Relaxed crystal structures

Sc3As2Te (I4/mmm), relaxed in r2SCAN:
{"group": "I4/mmm", "cell": {"a": 3.979, "c": 16.777}, "sites": [["Sc", "2a", 0, 0, 0], ["Sc", "4e", 0, 0, 0.3234], ["As", "4e", 0, 0, 0.1644], ["Te", "2b", 0, 0, 0.5]]}

Sc3Sb2Te (I4/mmm), relaxed in r2SCAN:
{"group": "I4/mmm", "cell": {"a": 4.159, "c": 17.653}, "sites": [["Sc", "2a", 0, 0, 0], ["Sc", "4e", 0, 0, 0.3298], ["Sb", "4e", 0, 0, 0.1651], ["Te", "2b", 0, 0, 0.5]]}

Sc3Bi2Te (I4/mmm), relaxed in r2SCAN:
{"group": "I4/mmm", "cell": {"a": 4.221, "c": 17.901}, "sites": [["Sc", "2a", 0, 0, 0], ["Sc", "4e", 0, 0, 0.3328], ["Bi", "4e", 0, 0, 0.166], ["Te", "2b", 0, 0, 0.5]]}

Y3As2Te (I4/mmm), relaxed in r2SCAN:
{"group": "I4/mmm", "cell": {"a": 4.207, "c": 17.761}, "sites": [["Y", "2a", 0, 0, 0], ["Y", "4e", 0, 0, 0.325], ["As", "4e", 0, 0, 0.1645], ["Te", "2b", 0, 0, 0.5]]}

Y3Sb2Te (I4/mmm), relaxed in r2SCAN:
{"group": "I4/mmm", "cell": {"a": 4.379, "c": 18.586}, "sites": [["Y", "2a", 0, 0, 0], ["Y", "4e", 0, 0, 0.3299], ["Sb", "4e", 0, 0, 0.1647], ["Te", "2b", 0, 0, 0.5]]}

Y3Sb2Te (P-3m1), relaxed in r2SCAN:
{"group": "P-3m1", "cell": {"a": 4.381, "c": 10.752}, "sites": [["Y", "1a", 0, 0, 0], ["Y", "2d", "1/3", "2/3", 0.3229], ["Sb", "2d", "1/3", "2/3", 0.8339], ["Te", "1b", 0, 0, 0.5]]}

Y3Bi2Te (I4/mmm), relaxed in r2SCAN:
{"group": "I4/mmm", "cell": {"a": 4.435, "c": 18.811}, "sites": [["Y", "2a", 0, 0, 0], ["Y", "4e", 0, 0, 0.332], ["Bi", "4e", 0, 0, 0.1653], ["Te", "2b", 0, 0, 0.5]]}
